Relaxed structures from a DFT study of one Ir atom on free-standing pristine monolayer 1H-NbS2

They can include metastable forms and reference structures, such as a clean host or a free molecule. Learned potentials proposed many of the starting structures, and made any amorphous part.

A slab (1 Ir, 16 Nb and 32 S atoms, net moment 2 μB), relaxed in rev-vdW-DF2:
49
Lattice="13.3287 0 0 -6.6643 11.543 0 0 0 17" pbc="T T F"
S 6.655 3.853 6.746
S 4.973 0.945 6.831
S 8.349 0.946 6.831
S -0.001 3.833 6.844
S 3.304 3.838 6.827
S 10.02 3.84 6.831
S 4.992 6.762 6.827
S 8.333 6.763 6.832
S -3.349 9.628 6.841
S 3.344 9.627 6.843
S -1.667 6.736 6.86
S 1.659 6.738 6.861
S -0.003 9.618 6.859
S 1.624 0.939 6.977
S 11.701 0.94 6.973
S 6.663 9.666 6.978
Nb 6.665 1.964 8.335
Nb 5.018 4.798 8.338
Nb 8.295 4.788 8.336
Nb 3.333 1.927 8.408
Nb 9.993 1.926 8.408
Nb -1.649 4.796 8.416
Nb 1.656 4.794 8.417
Nb -3.343 7.719 8.418
Nb -0.002 7.696 8.422
Nb 3.341 7.712 8.417
Nb 6.661 7.692 8.409
Nb -1.691 10.578 8.417
Nb 1.686 10.573 8.415
Nb 0 2.044 8.504
Nb -4.891 10.52 8.507
Nb 4.895 10.522 8.502
S 5.054 0.981 9.935
S 8.269 0.981 9.935
S 3.374 3.89 9.942
S 6.657 3.851 9.928
S 9.949 3.891 9.935
S 4.982 6.674 9.942
S 8.342 6.674 9.936
S -0.001 3.914 10.036
S -1.675 6.73 9.973
S 1.669 6.732 9.972
S -3.275 9.587 10.043
S -0.001 9.628 9.972
S 3.274 9.588 10.035
S 1.936 1.123 10.246
S 11.383 1.126 10.25
S 6.662 9.3 10.248
Ir 13.323 -0.001 10.254

A slab (1 Ir, 16 Nb and 32 S atoms, net moment 2 μB), relaxed in rev-vdW-DF2:
49
Lattice="13.3287 0 0 -6.6643 11.543 0 0 0 17" pbc="T T F"
S 1.666 0.988 6.405
S 4.989 0.965 6.381
S 8.336 0.964 6.391
S 11.66 0.963 6.394
S 3.325 3.849 6.43
S 6.666 3.848 6.418
S 9.998 3.842 6.39
S -1.662 6.742 6.422
S 4.994 6.739 6.432
S 8.323 6.74 6.38
S -3.305 9.603 6.417
S -0.005 9.612 6.422
S 3.324 9.62 6.45
S 6.641 9.607 6.404
S -0.005 3.855 6.45
S 1.652 6.741 6.481
Nb -4.999 10.581 7.844
Nb -0.02 1.888 7.991
Nb 3.365 1.899 7.988
Nb 6.673 1.899 7.964
Nb 9.98 1.933 7.965
Nb -1.721 4.82 7.983
Nb 1.681 4.775 8.017
Nb 5.016 4.798 7.984
Nb 8.358 4.814 7.964
Nb -3.373 7.659 7.987
Nb -0.048 7.723 8.017
Nb 3.37 7.7 8.017
Nb 6.704 7.681 7.987
Nb -1.655 10.634 7.987
Nb 1.631 10.624 7.983
Nb 5.02 10.616 7.991
S 8.335 0.981 9.55
S 6.681 3.839 9.522
S 9.983 3.834 9.55
S -0.038 3.855 9.543
S 3.307 9.648 9.543
S 1.669 1.038 9.57
S 5.013 0.979 9.569
S 11.639 0.976 9.561
S 3.356 3.847 9.562
S -1.683 6.716 9.57
S 1.651 6.742 9.562
S 5.012 6.713 9.561
S 8.323 6.712 9.569
S -3.269 9.582 9.556
S 0.007 9.642 9.57
S 6.6 9.578 9.57
Ir -4.994 10.579 10.62

A slab (1 Ir, 16 Nb and 32 S atoms, net moment 2 μB), relaxed in rev-vdW-DF2:
49
Lattice="13.3287 0 0 -6.6643 11.543 0 0 0 17" pbc="T T F"
S 3.292 3.945 6.245
S 0.031 9.601 6.243
S 6.56 9.605 6.245
S 1.569 1.018 6.277
S 5.022 1.014 6.286
S 8.313 0.999 6.334
S 11.609 1.004 6.337
S -0.063 3.873 6.337
S 6.652 3.872 6.342
S 9.959 3.869 6.297
S -1.707 6.73 6.334
S 8.303 6.732 6.342
S 1.622 6.751 6.322
S 4.962 6.754 6.327
S -3.366 9.572 6.286
S 3.294 9.648 6.322
Nb 3.295 2.006 7.733
Nb -5.088 10.572 7.733
Nb -1.626 10.558 7.745
Nb -0.101 1.982 7.931
Nb 6.705 1.97 7.93
Nb 9.959 2.017 7.918
Nb -1.766 4.795 7.918
Nb 1.622 4.802 7.871
Nb 4.964 4.8 7.871
Nb 8.358 4.794 7.92
Nb -3.352 7.636 7.93
Nb -0.064 7.729 7.874
Nb 3.284 7.723 7.88
Nb 6.656 7.729 7.871
Nb 1.605 10.619 7.874
Nb 4.982 10.623 7.871
S 1.74 0.919 9.339
S 4.846 0.925 9.333
S -3.377 9.769 9.333
S 3.293 3.85 9.416
S 1.618 6.747 9.431
S 4.967 6.751 9.425
S -0.048 9.647 9.43
S 3.296 9.654 9.431
S 6.643 9.652 9.416
S 8.318 0.972 9.475
S 11.606 0.975 9.469
S -0.039 3.89 9.469
S 6.627 3.889 9.466
S 9.96 3.868 9.542
S -1.682 6.739 9.475
S 8.276 6.745 9.466
Ir 3.308 0.014 10.757

A slab (1 Ir, 16 Nb and 32 S atoms, net moment 2 μB), relaxed in rev-vdW-DF2:
49
Lattice="13.3287 0 0 -6.6643 11.543 0 0 0 17" pbc="T T F"
S -0.008 4.064 6.577
S 1.883 0.892 6.787
S 11.444 0.894 6.782
S -1.708 6.749 6.845
S 1.706 6.745 6.841
S 5.054 0.95 6.871
S 8.273 0.951 6.879
S 3.377 3.847 6.874
S 9.953 3.844 6.877
S 6.666 3.892 6.883
S 5.044 6.766 6.92
S 8.281 6.765 6.924
S -0.006 9.584 6.914
S -3.371 9.613 6.954
S 3.369 9.612 6.953
S 6.661 9.741 7.248
Nb 0.001 1.97 7.669
Nb 6.657 1.969 8.435
Nb -1.683 4.798 8.363
Nb 1.679 4.791 8.358
Nb 0.007 7.602 8.423
Nb 3.453 1.878 8.467
Nb 9.878 1.872 8.468
Nb 5.024 4.813 8.475
Nb 8.302 4.814 8.478
Nb -3.333 7.669 8.472
Nb 3.327 7.67 8.471
Nb 6.657 7.672 8.505
Nb -1.662 10.592 8.465
Nb 1.662 10.585 8.465
Nb -4.803 10.709 8.652
Nb 4.797 10.712 8.653
S -0.004 3.48 9.709
Ir -0.009 1.035 9.953
S 5.102 0.964 10.039
S 8.22 0.96 10.033
S 3.298 3.848 9.988
S 10.03 3.845 9.991
S 6.664 3.86 10.041
S -1.654 6.633 9.994
S 1.653 6.63 9.993
S -0.006 9.546 9.983
S 5.001 6.752 10.055
S 8.323 6.754 10.054
S -3.231 9.521 10.083
S 3.228 9.518 10.083
S 6.661 10.217 10.335
S 2.242 0.856 10.41
S 11.071 0.852 10.423

A slab (1 Ir, 16 Nb and 32 S atoms, net moment 2 μB), relaxed in rev-vdW-DF2:
49
Lattice="13.3287 0 0 -6.6643 11.543 0 0 0 17" pbc="T T F"
S -0.734 4.167 6.105
S 9.802 3.691 7.178
S -1.687 6.917 7.163
S 11.646 0.852 7.344
S 1.603 1.143 7.315
S 8.268 6.704 7.302
S -3.405 9.651 7.334
S 8.285 0.887 7.378
S 4.927 0.981 7.405
S 6.614 3.788 7.403
S 4.961 6.657 7.436
S 3.307 9.508 7.418
S -0.038 9.599 7.355
S 6.651 9.563 7.393
Nb 0.932 3.536 7.479
S 1.593 6.385 7.591
S 3.319 3.854 7.661
Nb -1.782 4.842 8.391
Nb -3.388 7.672 8.826
Nb 10.018 1.829 8.862
Nb 8.322 4.789 8.87
Nb 6.663 7.607 8.938
Nb -0.013 7.697 8.887
Nb -5.037 10.609 8.924
Nb -1.73 10.576 8.915
Ir -0.074 1.478 8.995
Nb 6.637 1.855 8.972
Nb 3.33 7.61 9.011
Nb 1.64 10.509 8.951
Nb 4.99 10.523 8.965
Nb 3.354 1.804 9.09
Nb 5.098 4.763 9.071
S -0.009 3.784 9.714
Nb 2.124 4.955 9.687
S 10.15 3.85 10.257
S -1.686 6.575 10.261
S -3.381 9.55 10.444
S 8.376 0.925 10.479
S 11.593 0.874 10.548
S 6.802 3.785 10.541
S 8.374 6.686 10.455
S -0.076 9.577 10.478
S 3.336 9.564 10.519
S 6.688 9.551 10.492
S 1.616 0.879 10.604
S 5.025 0.853 10.573
S 5.011 6.709 10.585
S 1.547 6.95 10.748
S 3.583 3.62 10.895

A slab (1 Ir, 16 Nb and 32 S atoms, net moment 2 μB), relaxed in rev-vdW-DF2:
49
Lattice="13.3287 0 0 -6.6643 11.543 0 0 0 17" pbc="T T F"
S 0.026 4.192 6.727
S 11.51 0.727 6.841
S 1.671 6.981 6.801
S 1.644 0.863 6.948
S 5.012 0.89 6.881
S 4.983 6.648 6.929
S 8.304 6.64 6.91
S -1.687 6.775 6.943
S -3.359 9.55 6.935
S 6.63 9.479 6.902
S -0.037 9.648 6.915
S 3.26 9.577 6.894
S 8.335 0.951 6.954
S 3.159 3.775 6.981
S 6.638 3.797 6.96
S 10.074 3.792 6.97
Ir -0.249 0.974 8.501
Nb 3.484 1.794 8.499
Nb 10.078 1.802 8.499
Nb 6.628 1.875 8.499
Nb 0.93 2.976 8.501
Nb -1.603 4.829 8.499
Nb 4.913 4.788 8.498
Nb 8.348 4.768 8.498
Nb 1.781 5.366 8.497
Nb -3.403 7.617 8.498
Nb 6.657 7.614 8.498
Nb -0.055 7.737 8.498
Nb 3.364 7.72 8.498
Nb 4.908 10.32 8.499
Nb -5.023 10.438 8.499
Nb -1.681 10.537 8.499
Nb 1.613 10.545 8.499
S 8.334 0.951 10.044
S 3.158 3.775 10.016
S 6.638 3.797 10.037
S 10.074 3.792 10.028
S 1.645 0.862 10.05
S 5.012 0.891 10.116
S 4.983 6.648 10.068
S 8.304 6.64 10.086
S -1.687 6.775 10.054
S -3.359 9.55 10.062
S 6.63 9.479 10.095
S -0.037 9.648 10.083
S 3.261 9.577 10.103
S 11.509 0.726 10.158
S 1.672 6.981 10.194
S 0.026 4.196 10.273

A slab (1 Ir, 16 Nb and 32 S atoms, net moment 2 μB), relaxed in rev-vdW-DF2:
49
Lattice="13.3287 0 0 -6.6643 11.543 0 0 0 17" pbc="T T F"
S 11.659 1.304 6.7
S 6.958 9.449 6.698
S 3.033 9.451 6.699
S 1.657 0.959 7.046
S 8.338 0.957 7.042
S 0.035 3.866 7.045
S 9.959 3.87 7.044
S 1.668 6.693 7.044
S 4.996 6.742 7.047
S 8.329 6.692 7.042
S -3.297 9.641 7.042
S -0.038 9.64 7.044
S 4.997 0.975 7.051
S 3.338 3.845 7.053
S 6.653 3.842 7.051
S -1.668 6.735 7.09
Nb 4.996 10.582 7.243
Nb -0.074 1.927 8.574
Nb 3.323 1.922 8.616
Nb 6.669 1.921 8.614
Nb 10.059 1.933 8.573
Nb -1.661 4.754 8.608
Nb 1.675 4.805 8.617
Nb 4.996 4.818 8.616
Nb 8.318 4.803 8.615
Nb -3.385 7.725 8.606
Nb 0.051 7.719 8.608
Nb 3.292 7.758 8.575
Nb 6.704 7.752 8.572
Nb -5.028 10.518 8.571
Nb 1.689 10.521 8.573
Nb -1.667 10.595 8.615
Ir 4.998 10.581 9.577
S 1.623 0.938 10.129
S 8.37 0.938 10.131
S -1.67 6.736 10.132
S 4.997 6.782 10.129
S 4.998 0.97 10.178
S 0.024 3.835 10.168
S 3.334 3.846 10.179
S 6.658 3.843 10.178
S 9.969 3.839 10.165
S 1.689 6.719 10.169
S 8.306 6.717 10.167
S -3.33 9.648 10.166
S -0.007 9.647 10.166
S 11.655 1.2 10.301
S 3.121 9.507 10.302
S 6.87 9.5 10.297

A slab (1 Ir, 16 Nb and 32 S atoms, net moment 2 μB), relaxed in rev-vdW-DF2:
49
Lattice="13.3287 0 0 -6.6643 11.543 0 0 0 17" pbc="T T F"
S 3.418 8.827 6.105
S 1.51 6.629 7.164
S 5.231 6.648 7.176
S 11.538 0.821 7.313
S 0.006 3.772 7.334
S 3.394 3.81 7.299
S 6.763 9.662 7.343
S 1.721 0.98 7.394
S 5.085 0.971 7.436
S 6.74 3.839 7.404
S 10.013 3.778 7.406
S -1.636 6.71 7.356
S 8.416 6.733 7.378
S -3.224 9.656 7.418
Nb 3.137 10.586 7.48
S 0.332 9.736 7.588
S 8.331 0.949 7.66
Nb 3.361 7.58 8.389
Nb 1.72 4.77 8.822
Nb -0.006 1.878 8.923
Nb 3.407 1.971 8.937
Nb -1.633 4.759 8.917
Nb 5.017 4.825 8.87
Nb -0.001 7.695 8.883
Nb 6.739 7.762 8.864
Nb 8.404 4.82 8.974
Nb -3.265 7.714 8.951
Nb -4.953 10.599 8.966
Nb -1.6 10.625 9.013
Ir 5.417 10.745 8.997
Nb 6.655 2.04 9.07
Nb 10.089 2.003 9.09
S 3.388 9.645 9.714
Nb 1.309 10.908 9.685
S 1.807 6.798 10.253
S 4.918 6.87 10.26
S 0.084 3.843 10.441
S 1.713 1.019 10.488
S 3.353 3.912 10.455
S 6.647 4.002 10.542
S -1.595 6.691 10.477
S 8.337 6.793 10.482
S -3.288 9.654 10.522
S 5.015 0.989 10.584
S 11.761 0.966 10.606
S 10.075 3.926 10.575
S 6.77 9.606 10.551
S -0.132 9.412 10.747
S 8.402 1.295 10.895

A slab (1 Ir, 16 Nb and 32 S atoms, net moment 2 μB), relaxed in rev-vdW-DF2:
49
Lattice="13.3287 0 0 -6.6643 11.543 0 0 0 17" pbc="T T F"
S 1.861 1.523 6.584
S 6.276 9.169 6.584
S 12.171 0.668 6.664
S 8.348 0.956 6.941
S 10.011 3.835 6.941
S -0.037 3.987 6.913
S 3.193 9.581 6.913
S 4.982 0.938 7.009
S 6.668 3.845 6.953
S 3.381 3.942 6.962
S 4.941 6.644 6.962
S -1.75 6.793 7.003
S 1.598 6.772 7.017
S 8.343 6.759 7.009
S -0.094 9.662 7.003
Ir -5.781 11.032 7.045
S -3.663 9.81 7.289
Nb 0.204 2.033 8.348
Nb 5.006 10.349 8.349
Nb 9.975 1.936 8.491
Nb 6.688 1.954 8.521
Nb 3.347 2.051 8.527
Nb -1.685 4.818 8.524
Nb 1.674 4.809 8.533
Nb 8.316 4.774 8.521
Nb 6.562 7.619 8.528
Nb 3.336 7.688 8.533
Nb 1.649 10.593 8.524
Nb 5.032 4.79 8.564
Nb -3.35 7.695 8.629
Nb -0.091 7.748 8.576
Nb -1.676 10.596 8.629
Nb -4.969 10.564 9.33
S 11.763 0.903 9.753
S -0.025 3.821 10.047
S 3.343 9.654 10.048
S 5.019 1 10.114
S 8.38 0.987 10.075
S 6.698 3.828 10.117
S 10 3.792 10.075
S 3.347 3.901 10.122
S 4.959 6.694 10.122
S 8.307 6.695 10.114
S 1.63 6.754 10.082
S 1.712 1.188 10.216
S -1.681 6.69 10.151
S 6.492 9.466 10.217
S 0.03 9.653 10.151
S -3.151 9.515 10.416

A slab (1 Ir, 16 Nb and 32 S atoms, net moment 2 μB), relaxed in rev-vdW-DF2:
49
Lattice="13.3287 0 0 -6.6643 11.543 0 0 0 17" pbc="T T F"
Ir 0.004 1.922 6.381
S 1.729 0.925 7.444
S 11.599 0.921 7.431
S 5.006 0.985 7.431
S 0.004 3.924 7.43
S 3.347 3.865 7.431
S 6.669 3.866 7.449
S 9.973 3.861 7.44
S 1.691 6.732 7.439
S -3.349 9.601 7.429
S -0.015 9.628 7.439
S 3.346 9.598 7.438
S 6.657 9.597 7.431
S 8.305 0.991 7.457
S -1.704 6.741 7.457
S 5.016 6.723 7.478
S 8.318 6.719 7.45
Nb 3.344 1.976 9.013
Nb 6.629 1.968 9.017
Nb 10.018 1.959 9.01
Nb -1.685 4.773 9.01
Nb 1.699 4.784 9.013
Nb 5.01 4.784 9.036
Nb 8.312 4.819 9.035
Nb -3.387 7.706 9.017
Nb 0.015 7.66 8.983
Nb 3.351 7.684 9.016
Nb 6.693 7.699 9.036
Nb -5.038 10.544 9.013
Nb -1.715 10.608 8.983
Nb 1.705 10.586 8.983
Nb 5.037 10.565 9.013
Nb -0.001 1.924 9.156
S -0.014 9.627 10.518
S 1.694 0.946 10.583
S 11.64 0.949 10.596
S 4.994 0.954 10.577
S 8.321 0.962 10.55
S 6.67 3.849 10.611
S 9.994 3.849 10.606
S 0 3.873 10.596
S 3.323 3.851 10.619
S -1.672 6.74 10.55
S 1.659 6.735 10.569
S 5 6.732 10.582
S 8.333 6.727 10.61
S -3.328 9.627 10.579
S 3.328 9.624 10.569
S 6.657 9.625 10.619

A slab (1 Ir, 16 Nb and 32 S atoms, net moment 2 μB), relaxed in rev-vdW-DF2:
49
Lattice="13.3287 0 0 -6.6643 11.543 0 0 0 17" pbc="T T F"
S 11.596 0.924 6.44
S -0.01 3.905 6.374
S -1.689 6.72 6.406
S -3.288 9.589 6.375
S 6.596 9.584 6.439
S 8.288 0.984 6.529
S 6.607 3.819 6.532
S 9.931 3.822 6.453
S 1.679 6.738 6.5
S 4.994 6.694 6.526
S 8.274 6.699 6.454
S 0.007 9.633 6.499
S 3.319 9.613 6.478
S 1.631 0.945 6.556
S 4.918 0.981 6.64
S 3.31 3.773 6.641
Nb -0.129 2.02 7.898
Nb -4.982 10.425 7.896
Nb 10.007 1.957 8.046
Nb -1.712 4.809 7.973
Nb -3.345 7.66 7.975
Nb -0.054 7.669 8.018
Nb 6.698 7.686 8.048
Nb 4.965 10.562 8.049
Nb 6.651 1.949 8.131
Nb 1.579 4.791 8.061
Nb 5.013 4.796 8.133
Nb 8.305 4.805 8.059
Nb 3.349 7.708 8.065
Nb -1.723 10.51 8.063
Nb 1.695 10.588 8.063
Nb 3.192 1.842 8.244
S 8.361 0.959 9.635
S -0.086 3.854 9.57
S 9.992 3.852 9.601
S -1.712 6.705 9.569
S 8.331 6.735 9.603
S 1.637 6.759 9.594
S 5.01 6.769 9.64
S -3.373 9.548 9.572
S 0.006 9.586 9.595
S 3.326 9.618 9.641
S 5.053 0.845 9.671
S 11.706 0.894 9.702
S 6.674 3.856 9.688
S 3.255 3.956 9.668
S 6.627 9.695 9.702
Ir 0.743 0.432 9.793
S 2.442 1.415 10.626

A slab (16 Nb and 32 S atoms), relaxed in rev-vdW-DF2:
48
Lattice="13.3287 0 0 -6.6643 11.543 0 0 0 17" pbc="T T F"
S 5.006 0.957 6.925
S 8.332 0.961 6.926
S 11.648 0.97 6.938
S 6.673 3.844 6.925
S 9.995 3.849 6.919
S -0.014 3.858 6.937
S 3.322 3.853 6.948
S -1.666 6.734 6.924
S 1.651 6.741 6.937
S 8.338 6.728 6.924
S -3.324 9.615 6.924
S -0.002 9.619 6.919
S 3.318 9.627 6.937
S 6.655 9.624 6.948
S 1.658 0.966 6.952
S 4.99 6.738 6.953
Nb -0.011 1.933 8.499
Nb 3.375 1.904 8.5
Nb 6.67 1.921 8.5
Nb 9.969 1.946 8.5
Nb -1.697 4.824 8.5
Nb 1.657 4.815 8.5
Nb 5.037 4.781 8.5
Nb 8.344 4.805 8.5
Nb -3.325 7.69 8.5
Nb -0.028 7.714 8.5
Nb 3.318 7.701 8.5
Nb 6.708 7.673 8.5
Nb -4.958 10.554 8.499
Nb -1.655 10.572 8.5
Nb 1.633 10.592 8.5
Nb 4.99 10.586 8.499
S 1.658 0.967 10.047
S 4.99 6.738 10.047
S 5.005 0.956 10.075
S 8.331 0.961 10.074
S 11.648 0.969 10.061
S 6.673 3.844 10.075
S 9.996 3.848 10.081
S -0.015 3.856 10.062
S 3.322 3.853 10.052
S -1.666 6.734 10.076
S 1.651 6.741 10.063
S 8.338 6.728 10.076
S -3.325 9.615 10.075
S -0.001 9.619 10.081
S 3.318 9.629 10.062
S 6.655 9.625 10.051
